Relaxed surfaces of CaO (Pm-3m)

Miller indices refer to the conventional cell with roughly a = 2.9 Å. A slab's termination, or an adsorbate's site, needn't be the most stable one. Unless it was free, the lattice is the bulk crystal's, which may come from another functional.

A (310) slab (30 Ca and 30 O atoms), relaxed in r2SCAN+rVV10 with the first 24 atoms held:
60
Lattice="5.7827 0 0 0 9.1433 0 0 0 28.7349" pbc="T T F"
O 1.446 0 12.082
O 4.337 0 12.082
Ca 0 4.572 12.082
Ca 2.891 4.572 12.082
Ca 0 1.829 12.996
Ca 2.891 1.829 12.996
O 1.446 6.4 12.996
O 4.337 6.4 12.996
O 1.446 3.657 13.91
O 4.337 3.657 13.91
Ca 0 8.229 13.91
Ca 2.891 8.229 13.91
O 1.446 0.914 14.825
O 4.337 0.914 14.825
Ca 0 5.486 14.825
Ca 2.891 5.486 14.825
Ca 0 2.743 15.739
Ca 2.891 2.743 15.739
O 1.446 7.315 15.739
O 4.337 7.315 15.739
Ca 0 0 16.653
Ca 2.891 0 16.653
O 1.446 4.572 16.653
O 4.337 4.572 16.653
Ca 5.58 2.982 7.391
O 1.455 7.589 7.501
Ca 5.512 8.902 7.609
O 1.486 4.306 7.682
Ca 2.906 5.931 8.116
O 4.098 1.401 8.23
O 1.029 1.345 8.475
O 4.389 4.408 8.49
Ca 0.21 5.868 8.577
Ca 2.613 9.051 8.693
Ca 2.637 3.024 9.206
O 4.454 7.592 9.279
Ca 5.459 1.602 10.241
O 1.675 6.104 10.237
O 1.295 2.954 11.233
Ca 0.126 7.571 11.24
O 4.193 3.016 11.292
Ca 3.031 7.511 11.308
O 1.301 1.555 17.443
Ca 0.139 6.204 17.427
O 4.186 1.618 17.501
Ca 3.018 6.144 17.495
Ca 2.568 2.969 18.494
O 4.566 7.611 18.498
Ca 5.528 1.548 19.529
O 1.562 6.123 19.456
Ca 5.504 4.664 20.042
O 1.497 0.164 20.245
Ca 3.102 7.847 20.158
O 3.921 3.227 20.259
O 1.206 3.171 20.505
Ca 0.015 7.784 20.618
O 4.377 0.265 21.053
Ca 2.621 4.813 21.126
O 4.346 6.126 21.234
Ca 2.689 1.59 21.344

A (221) slab (30 Ca and 30 O atoms), relaxed in r2SCAN+rVV10 with the first 26 atoms held:
60
Lattice="6.4653 0 0 -2.5861 7.7583 0 0 0 29.4768" pbc="T T F"
O -0.647 1.94 11.847
O -1.94 5.819 11.847
Ca 1.293 0.431 12.329
Ca 0 4.31 12.329
O 1.94 2.802 12.811
O 0.647 6.681 12.811
Ca 3.879 1.293 13.293
Ca 2.586 5.172 13.293
O 4.526 3.664 13.775
O 3.233 7.543 13.775
Ca 0 2.155 14.256
Ca -1.293 6.034 14.256
O 1.94 0.647 14.738
O 0.647 4.526 14.738
Ca 2.586 3.017 15.22
Ca 1.293 6.896 15.22
O 4.526 1.509 15.702
O 3.233 5.388 15.702
Ca 0 0 16.184
Ca -1.293 3.879 16.184
O 0.647 2.371 16.666
O -0.647 6.25 16.666
Ca 2.586 0.862 17.148
Ca 1.293 4.741 17.148
O 3.233 3.233 17.63
O 1.94 7.112 17.63
O 1.627 5.322 6.792
Ca 2.716 7.138 6.902
O 3.898 1.653 7.105
Ca -0.304 4.586 7.3
O -1.575 6.447 7.322
Ca 2.82 3.71 7.604
Ca 2.066 0.622 7.759
O 0.836 2.552 8.113
Ca 5.186 1.852 8.83
O 2.74 7.465 9.093
O 4.541 3.979 9.182
Ca -1.975 6.296 9.616
O 2.15 0.465 10.118
Ca 1.109 2.509 10.355
O 1.693 4.624 10.745
Ca 1.375 6.841 10.67
Ca 3.792 3.727 11.296
Ca 3.967 5.324 18.181
O -0.4 4.427 18.731
Ca -0.082 2.211 18.806
Ca 0.184 6.542 19.122
O 1.729 0.828 19.358
Ca 3.268 2.755 19.861
O 3.218 5.072 20.295
O 5.018 1.587 20.384
Ca 2.572 7.199 20.647
O 0.457 6.499 21.363
Ca 1.814 0.671 21.718
Ca -1.527 5.341 21.873
O 2.868 2.604 22.154
Ca 1.597 4.465 22.177
O 3.861 7.398 22.371
Ca 5.043 1.913 22.574
O -0.334 3.73 22.685

A (210) slab (24 Ca and 24 O atoms), relaxed in r2SCAN+rVV10 with the first 22 atoms held:
48
Lattice="5.7827 0 0 2.8914 6.4653 0 0 0 30.5366" pbc="T T F"
O 4.337 5.819 12.036
O 7.228 5.819 12.036
Ca 2.891 3.879 12.682
Ca 5.783 3.879 12.682
O 1.446 1.94 13.329
O 4.337 1.94 13.329
Ca 0 0 13.975
Ca 2.891 0 13.975
O 4.337 4.526 14.622
O 7.228 4.526 14.622
Ca 2.891 2.586 15.268
Ca 5.783 2.586 15.268
O 1.446 0.647 15.915
O 4.337 0.647 15.915
Ca 2.891 5.172 16.561
Ca 5.783 5.172 16.561
O 1.446 3.233 17.208
O 4.337 3.233 17.208
Ca 2.891 1.293 17.854
Ca 5.783 1.293 17.854
O 4.337 5.819 18.501
O 7.228 5.819 18.501
Ca 2.891 6.145 7.281
Ca 2.891 2.684 7.5
O 1.434 1.136 8.021
O 4.349 1.136 8.021
O 4.255 4.464 8.109
O 7.311 4.464 8.109
Ca 5.783 6.009 8.616
Ca 5.783 2.818 8.89
Ca 2.891 4.455 10.007
O 1.453 2.892 10.789
O 4.33 2.892 10.789
Ca 5.783 1.23 11.547
Ca 2.891 1.258 11.456
Ca 2.891 3.942 18.989
Ca 5.783 3.914 19.081
O 1.438 2.28 19.748
O 4.344 2.28 19.748
Ca 5.783 0.717 20.53
Ca 2.891 2.354 21.646
Ca 5.783 5.628 21.921
O 1.363 0.709 22.428
O 4.419 0.709 22.428
O 4.325 4.037 22.515
O 7.24 4.037 22.515
Ca 5.783 2.488 23.037
Ca 2.891 5.492 23.256

A (100) slab (10 Ca and 10 O atoms), relaxed in r2SCAN+rVV10 with the first 10 atoms held:
20
Lattice="4.089 0 0 0 4.089 0 0 0 29.4768" pbc="T T F"
O 2.044 0 11.847
O 0 2.044 11.847
Ca 0 0 13.293
Ca 2.044 2.044 13.293
O 2.044 0 14.738
O 0 2.044 14.738
Ca 0 0 16.184
Ca 2.044 2.044 16.184
O 2.044 0 17.63
O 0 2.044 17.63
Ca 0 0 7.855
O 2.044 0 8.806
O 0 2.044 8.806
Ca 2.044 2.044 9.792
Ca 0 0 10.69
Ca 2.044 2.044 18.787
Ca 0 0 19.685
O 2.044 0 20.671
O 0 2.044 20.671
Ca 2.044 2.044 21.621

A (310) slab (42 Ca and 42 O atoms), relaxed in r2SCAN+rVV10 with the first 24 atoms held:
84
Lattice="5.7827 0 0 0 9.1433 0 0 0 34.2209" pbc="T T F"
O 1.446 0.914 14.825
O 4.337 0.914 14.825
Ca 0 5.486 14.825
Ca 2.891 5.486 14.825
Ca 0 2.743 15.739
Ca 2.891 2.743 15.739
O 1.446 7.315 15.739
O 4.337 7.315 15.739
Ca 0 0 16.653
Ca 2.891 0 16.653
O 1.446 4.572 16.653
O 4.337 4.572 16.653
O 1.446 1.829 17.568
O 4.337 1.829 17.568
Ca 0 6.4 17.568
Ca 2.891 6.4 17.568
Ca 0 3.657 18.482
Ca 2.891 3.657 18.482
O 1.446 8.229 18.482
O 4.337 8.229 18.482
Ca 0 0.914 19.396
Ca 2.891 0.914 19.396
O 1.446 5.486 19.396
O 4.337 5.486 19.396
Ca 0.604 3.474 7.187
O 2.311 8.048 7.31
Ca 0.57 0.228 7.384
O 2.317 4.825 7.448
O 4.848 1.869 7.898
Ca 3.816 6.418 7.868
O 1.799 1.798 8.358
O 5.258 4.876 8.355
Ca 3.421 0.348 8.523
Ca 1.121 6.335 8.503
Ca 3.359 3.487 8.92
O 5.433 8.123 9.06
Ca 0.224 2.14 9.973
O 2.812 6.714 10.029
O 1.552 3.59 10.92
O 4.418 3.422 10.969
Ca 4.374 7.959 11.117
Ca 1.427 8.146 11.066
Ca 0.035 4.86 11.844
Ca 2.941 5.054 11.762
O 2.939 0.287 11.938
O 0.035 0.518 11.893
Ca 1.544 2.098 12.786
Ca 4.336 2.053 12.766
O 1.416 6.659 12.874
O 4.379 6.565 12.96
O 0.065 3.595 13.716
O 2.948 3.641 13.737
Ca 2.899 8.292 13.966
Ca 0.014 8.361 13.96
Ca 2.905 7.183 20.261
Ca 0.008 7.251 20.254
O 0.057 2.759 20.483
O 2.956 2.805 20.505
O 4.307 8.884 21.347
O 1.488 8.979 21.261
Ca 4.435 4.302 21.435
Ca 1.445 4.347 21.455
O 2.927 5.882 22.327
O 0.048 6.113 22.283
Ca 2.926 1.54 22.377
Ca 0.049 1.346 22.459
Ca 1.482 7.585 23.103
Ca 4.319 7.397 23.155
O 4.443 2.811 23.301
O 1.527 2.978 23.252
Ca 3.115 4.261 24.247
O 5.703 8.829 24.192
O 2.542 7.421 25.161
Ca 0.467 2.913 25.301
Ca 4.012 0.065 25.718
Ca 0.53 6.052 25.698
O 2.366 1.525 25.866
O 4.69 4.603 25.863
O 1.957 4.531 26.323
Ca 0.924 9.125 26.353
O 5.208 1.576 26.773
Ca 3.462 6.172 26.837
O 5.202 7.495 26.911
Ca 3.496 2.926 27.034

A (210) slab (32 Ca and 32 O atoms), relaxed in r2SCAN+rVV10 with the first 18 atoms held:
64
Lattice="5.7827 0 0 2.8914 6.4653 0 0 0 35.7088" pbc="T T F"
Ca 2.891 2.586 15.268
Ca 5.783 2.586 15.268
O 1.446 0.647 15.915
O 4.337 0.647 15.915
Ca 2.891 5.172 16.561
Ca 5.783 5.172 16.561
O 1.446 3.233 17.208
O 4.337 3.233 17.208
Ca 2.891 1.293 17.854
Ca 5.783 1.293 17.854
O 4.337 5.819 18.501
O 7.228 5.819 18.501
Ca 2.891 3.879 19.147
Ca 5.783 3.879 19.147
O 1.446 1.94 19.794
O 4.337 1.94 19.794
Ca 0 0 20.441
Ca 2.891 0 20.441
Ca 2.891 2.804 7.203
Ca 2.891 6.26 7.207
O 4.253 4.485 7.837
O 7.312 4.485 7.837
O 1.482 1.244 7.948
O 4.3 1.244 7.948
Ca 5.783 5.94 8.387
Ca 5.783 2.842 8.726
Ca 2.891 4.749 9.894
Ca 2.891 1.371 10.269
O 1.447 3.072 10.736
O 4.336 3.072 10.736
O 4.366 6.155 10.927
O 7.199 6.155 10.927
Ca 5.783 1.392 11.616
Ca 5.783 4.588 11.644
Ca 2.891 3.264 12.636
O 1.453 1.699 13.453
O 4.33 1.699 13.453
Ca 2.891 0.035 13.983
Ca 2.891 6.391 14.13
O 4.308 4.565 14.517
O 7.257 4.565 14.517
O 4.308 4.487 21.192
O 7.257 4.487 21.192
Ca 2.891 2.66 21.579
Ca 5.783 2.551 21.726
O 1.438 0.887 22.256
O 4.344 0.887 22.256
Ca 2.891 5.787 23.073
Ca 2.891 1.194 24.093
Ca 5.783 4.463 24.065
O 1.417 2.896 24.782
O 4.366 2.896 24.782
O 4.336 5.98 24.973
O 7.23 5.98 24.973
Ca 5.783 1.216 25.44
Ca 2.891 4.302 25.815
Ca 5.783 6.209 26.983
Ca 5.783 3.111 27.322
O 1.409 1.342 27.76
O 4.374 1.342 27.76
O 4.253 4.567 27.872
O 7.312 4.567 27.872
Ca 2.891 2.792 28.502
Ca 2.891 6.248 28.506

A (211) slab (13 Ca and 13 O atoms), relaxed in r2SCAN+rVV10 with the first 10 atoms held:
26
Lattice="4.089 0 0 0 5.008 0 0 0 29.1847" pbc="T T F"
O 0 0.835 12.232
Ca 0 3.339 12.232
Ca 2.044 1.669 13.412
O 2.044 4.173 13.412
Ca 0 0 14.592
O 0 2.504 14.592
O 2.044 0.835 15.773
Ca 2.044 3.339 15.773
Ca 0 1.669 16.953
O 0 4.173 16.953
O 0 2.624 7.419
Ca 0 0.039 7.629
Ca 2.044 2.782 8.211
O 2.044 0.518 8.422
O 0 4.17 9.908
Ca 0 1.731 10.065
Ca 2.044 4.783 10.739
O 2.044 2.389 10.883
O 2.044 2.619 18.302
Ca 2.044 0.225 18.446
Ca 0 3.277 19.12
O 0 0.838 19.277
O 2.044 4.49 20.763
Ca 2.044 2.226 20.974
Ca 0 4.969 21.555
O 0 2.384 21.766

A (111) slab (18 Ca and 18 O atoms), relaxed in r2SCAN+rVV10 with the first 14 atoms held:
36
Lattice="4.089 0 0 0 7.0823 0 0 0 30.0439" pbc="T T F"
O 0 0 12.518
O 2.044 3.541 12.518
Ca 0 2.361 13.353
Ca 2.044 5.902 13.353
O 2.044 1.18 14.187
O 0 4.722 14.187
Ca 0 0 15.022
Ca 2.044 3.541 15.022
O 0 2.361 15.857
O 2.044 5.902 15.857
Ca 2.044 1.18 16.691
Ca 0 4.722 16.691
O 0 0 17.526
O 2.044 3.541 17.526
O 0 0.292 7.346
Ca 2.044 6.716 7.528
Ca 0 2.221 8.462
O 0 4.573 8.938
O 2.044 1.388 9.084
Ca 2.044 3.828 9.934
Ca 0 6.694 9.852
O 2.044 5.913 10.764
O 0 2.451 10.872
Ca 2.044 1.252 11.497
Ca 0 4.63 11.842
Ca 0 2.453 18.202
Ca 2.044 5.831 18.547
O 0 4.632 19.172
O 2.044 1.169 19.28
Ca 2.044 3.254 20.11
Ca 0 0.388 20.192
O 2.044 5.694 20.96
O 0 2.509 21.106
Ca 0 4.861 21.582
Ca 2.044 0.367 22.516
O 0 6.79 22.698

A (310) slab (15 Ca and 15 O atoms), relaxed in r2SCAN+rVV10 with the first 10 atoms held:
30
Lattice="2.8914 0 0 0 9.1433 0 0 0 27.8206" pbc="T T F"
O 1.446 0 12.082
Ca 0 4.572 12.082
Ca 0 1.829 12.996
O 1.446 6.4 12.996
O 1.446 3.657 13.91
Ca 0 8.229 13.91
O 1.446 0.914 14.825
Ca 0 5.486 14.825
Ca 0 2.743 15.739
O 1.446 7.315 15.739
Ca 0 3.031 7.229
O 1.446 4.535 7.496
Ca 0 8.873 7.689
O 1.446 1.447 8.154
O 1.446 7.704 8.711
Ca 0 5.767 8.763
Ca 0 1.485 10.213
O 1.446 5.637 10.516
Ca 0 7.361 11.215
O 1.446 2.707 11.273
O 1.446 4.608 16.548
Ca 0 9.097 16.605
O 1.446 1.677 17.305
Ca 0 5.83 17.607
Ca 0 1.547 19.058
O 1.446 8.754 19.109
O 1.446 5.867 19.667
Ca 0 7.585 20.132
O 1.446 2.78 20.324
Ca 0 4.283 20.592

A (211) slab (18 Ca and 18 O atoms), relaxed in r2SCAN+rVV10 with the first 12 atoms held:
36
Lattice="4.089 0 0 0 5.008 0 0 0 35.0866" pbc="T T F"
Ca 0 0 14.592
O 0 2.504 14.592
O 2.044 0.835 15.773
Ca 2.044 3.339 15.773
Ca 0 1.669 16.953
O 0 4.173 16.953
Ca 2.044 0 18.134
O 2.044 2.504 18.134
O 0 0.835 19.314
Ca 0 3.339 19.314
Ca 2.044 1.669 20.494
O 2.044 4.173 20.494
O 0 2.369 7.358
Ca 0 4.763 7.584
Ca 2.044 2.432 8.06
O 2.044 0.193 8.261
O 0 4.042 9.899
Ca 0 1.66 10.112
Ca 2.044 4.547 10.512
O 2.044 2.198 10.743
O 0 0.842 12.262
Ca 0 3.476 12.379
Ca 2.044 1.49 13.129
O 2.044 4.086 13.254
O 0 2.592 21.833
Ca 0 0.179 21.957
Ca 2.044 3.202 22.707
O 2.044 0.827 22.824
O 0 4.479 24.344
Ca 0 2.13 24.575
Ca 2.044 0.009 24.974
O 2.044 2.636 25.188
O 0 1.476 26.826
Ca 0 4.245 27.027
Ca 2.044 1.915 27.502
O 2.044 4.308 27.729

A (111) slab (24 Ca and 24 O atoms), relaxed in r2SCAN+rVV10 with the first 14 atoms held:
48
Lattice="4.089 0 0 0 7.0823 0 0 0 35.0519" pbc="T T F"
Ca 0 0 15.022
Ca 2.044 3.541 15.022
O 0 2.361 15.857
O 2.044 5.902 15.857
Ca 2.044 1.18 16.691
Ca 0 4.722 16.691
O 0 0 17.526
O 2.044 3.541 17.526
Ca 0 2.361 18.361
Ca 2.044 5.902 18.361
O 2.044 1.18 19.195
O 0 4.722 19.195
Ca 0 0 20.03
Ca 2.044 3.541 20.03
O 0 0.415 7.318
Ca 2.044 6.885 7.53
Ca 0 2.372 8.37
O 0 4.7 8.927
O 2.044 1.653 8.965
Ca 2.044 4.065 9.832
Ca 0 6.808 9.894
O 2.044 6.132 10.66
O 0 2.442 10.834
Ca 2.044 1.491 11.279
Ca 0 4.573 11.933
O 2.044 3.662 12.417
O 0 7.059 12.493
Ca 2.044 6.142 13.202
Ca 0 2.17 13.335
O 2.044 1.223 14.158
O 0 4.708 14.203
O 2.044 5.915 20.848
O 0 2.319 20.894
Ca 2.044 1.371 21.716
Ca 0 4.481 21.85
O 2.044 3.565 22.559
O 0 6.961 22.635
Ca 2.044 6.051 23.119
Ca 0 2.05 23.772
O 2.044 1.1 24.217
O 0 4.491 24.392
Ca 2.044 3.816 25.158
Ca 0 6.559 25.22
O 0 1.888 26.087
O 2.044 5.923 26.125
Ca 2.044 1.17 26.682
Ca 0 3.738 27.522
O 2.044 3.126 27.734

A (100) slab (14 Ca and 14 O atoms), relaxed in r2SCAN+rVV10 with the first 10 atoms held:
28
Lattice="4.089 0 0 0 4.089 0 0 0 35.2595" pbc="T T F"
O 2.044 0 14.738
O 0 2.044 14.738
Ca 0 0 16.184
Ca 2.044 2.044 16.184
O 2.044 0 17.63
O 0 2.044 17.63
Ca 0 0 19.075
Ca 2.044 2.044 19.075
O 2.044 0 20.521
O 0 2.044 20.521
Ca 0 0 7.709
O 2.044 0 8.611
O 0 2.044 8.611
Ca 2.044 2.044 9.517
Ca 0 0 10.708
O 2.044 0 11.75
O 0 2.044 11.75
Ca 2.044 2.044 12.848
Ca 0 0 13.542
Ca 2.044 2.044 21.717
Ca 0 0 22.412
O 2.044 0 23.51
O 0 2.044 23.51
Ca 2.044 2.044 24.552
Ca 0 0 25.742
O 2.044 0 26.649
O 0 2.044 26.649
Ca 2.044 2.044 27.55

A (111) slab with O beyond the crystal's formula (8 Ca and 9 O atoms), relaxed in r2SCAN+rVV10:
17
Lattice="4.089 0 0 2.0445 3.5412 0 0 0 28.3746" pbc="T T F"
O 0 0 6.989
Ca 2.044 1.18 7.069
O 4.089 2.361 9.003
Ca 0 0 9.297
O 2.044 1.18 10.868
Ca 4.089 2.361 11.369
O 0 0 12.593
Ca 2.044 1.18 13.278
O 4.089 2.361 14.187
Ca 0 0 15.097
O 2.044 1.18 15.782
Ca 4.089 2.361 17.006
O 0 0 17.507
Ca 2.044 1.18 19.078
O 4.089 2.361 19.371
Ca 0 0 21.306
O 2.044 1.18 21.386

A (111) slab with O beyond the crystal's formula (8 Ca and 9 O atoms, net moment 2 μB), relaxed in r2SCAN+rVV10:
17
Lattice="4.089 0 0 2.0445 3.5412 0 0 0 28.3746" pbc="T T F"
O 0 0 6.784
Ca 2.044 1.18 6.83
O 4.089 2.361 8.89
Ca 0 0 9.088
O 2.044 1.18 10.828
Ca 4.089 2.361 11.231
O 0 0 12.598
Ca 2.044 1.18 13.237
O 4.089 2.361 14.187
Ca 0 0 15.138
O 2.044 1.18 15.777
Ca 4.089 2.361 17.144
O 0 0 17.547
Ca 2.044 1.18 19.287
O 4.089 2.361 19.485
Ca 0 0 21.545
O 2.044 1.18 21.59

A (111) slab with Ca beyond the crystal's formula (9 Ca and 8 O atoms), relaxed in r2SCAN+rVV10:
17
Lattice="4.089 0 0 2.0445 3.5412 0 0 0 28.3746" pbc="T T F"
Ca 0 0 7.026
O 2.044 1.18 8.168
Ca 4.089 2.361 9.179
O 0 0 10.022
Ca 2.044 1.18 10.853
O 4.089 2.361 11.682
Ca 0 0 12.514
O 2.044 1.18 13.348
Ca 4.089 2.361 14.187
O 0 0 15.026
Ca 2.044 1.18 15.861
O 4.089 2.361 16.693
Ca 0 0 17.521
O 2.044 1.18 18.352
Ca 4.089 2.361 19.195
O 0 0 20.206
Ca 2.044 1.18 21.348

A (111) slab with Ca beyond the crystal's formula (9 Ca and 8 O atoms, net moment 2 μB), relaxed in r2SCAN+rVV10:
17
Lattice="4.089 0 0 2.0445 3.5412 0 0 0 28.3746" pbc="T T F"
Ca 0 0 7.197
O 2.044 1.18 8.24
Ca 4.089 2.361 9.189
O 0 0 10.008
Ca 2.044 1.18 10.843
O 4.089 2.361 11.682
Ca 0 0 12.514
O 2.044 1.18 13.35
Ca 4.089 2.361 14.187
O 0 0 15.025
Ca 2.044 1.18 15.86
O 4.089 2.361 16.693
Ca 0 0 17.531
O 2.044 1.18 18.367
Ca 4.089 2.361 19.186
O 0 0 20.135
Ca 2.044 1.18 21.178

A (310) slab (30 Ca and 30 O atoms), relaxed in r2SCAN+rVV10 with the first 24 atoms held:
60
Lattice="5.7841 0 0 0 9.1455 0 0 0 28.7382" pbc="T T F"
O 1.446 0 12.083
O 4.338 0 12.083
Ca 0 4.573 12.083
Ca 2.892 4.573 12.083
Ca 0 1.829 12.997
Ca 2.892 1.829 12.997
O 1.446 6.402 12.997
O 4.338 6.402 12.997
O 1.446 3.658 13.912
O 4.338 3.658 13.912
Ca 0 8.231 13.912
Ca 2.892 8.231 13.912
O 1.446 0.915 14.826
O 4.338 0.915 14.826
Ca 0 5.487 14.826
Ca 2.892 5.487 14.826
Ca 0 2.744 15.741
Ca 2.892 2.744 15.741
O 1.446 7.316 15.741
O 4.338 7.316 15.741
Ca 0 0 16.655
Ca 2.892 0 16.655
O 1.446 4.573 16.655
O 4.338 4.573 16.655
Ca 5.582 2.983 7.393
O 1.455 7.591 7.504
Ca 5.514 8.904 7.611
O 1.486 4.307 7.685
Ca 2.907 5.933 8.119
O 4.1 1.401 8.232
O 1.03 1.345 8.477
O 4.39 4.409 8.492
Ca 0.21 5.87 8.579
Ca 2.614 9.054 8.694
Ca 2.638 3.025 9.207
O 4.455 7.594 9.28
Ca 5.461 1.603 10.243
O 1.675 6.106 10.238
O 1.295 2.955 11.235
Ca 0.127 7.573 11.241
O 4.194 3.017 11.294
Ca 3.032 7.513 11.31
O 1.302 1.556 17.444
Ca 0.139 6.206 17.429
O 4.187 1.618 17.503
Ca 3.019 6.145 17.497
Ca 2.569 2.97 18.496
O 4.567 7.612 18.5
Ca 5.53 1.548 19.531
O 1.563 6.124 19.458
Ca 5.506 4.665 20.044
O 1.498 0.163 20.246
Ca 3.102 7.848 20.159
O 3.922 3.227 20.261
O 1.207 3.172 20.506
Ca 0.014 7.785 20.619
O 4.378 0.265 21.053
Ca 2.622 4.814 21.127
O 4.347 6.127 21.235
Ca 2.69 1.59 21.345

A (310) slab (15 Ca and 15 O atoms), relaxed in r2SCAN+rVV10 with the first 10 atoms held:
30
Lattice="2.8921 0 0 0 9.1455 0 0 0 27.8237" pbc="T T F"
O 1.446 0 12.083
Ca 0 4.573 12.083
Ca 0 1.829 12.997
O 1.446 6.402 12.997
O 1.446 3.658 13.912
Ca 0 8.231 13.912
O 1.446 0.915 14.826
Ca 0 5.487 14.826
Ca 0 2.744 15.741
O 1.446 7.316 15.741
Ca 0 3.026 7.232
O 1.446 4.528 7.498
Ca 0 8.87 7.687
O 1.446 1.442 8.161
O 1.446 7.694 8.697
Ca 0 5.766 8.76
Ca 0 1.485 10.215
O 1.446 5.639 10.516
Ca 0 7.358 11.22
O 1.446 2.708 11.275
O 1.446 4.608 16.548
Ca 0 9.104 16.604
O 1.446 1.677 17.307
Ca 0 5.831 17.608
Ca 0 1.55 19.064
O 1.446 8.768 19.127
O 1.446 5.874 19.663
Ca 0 7.592 20.136
O 1.446 2.789 20.326
Ca 0 4.29 20.592
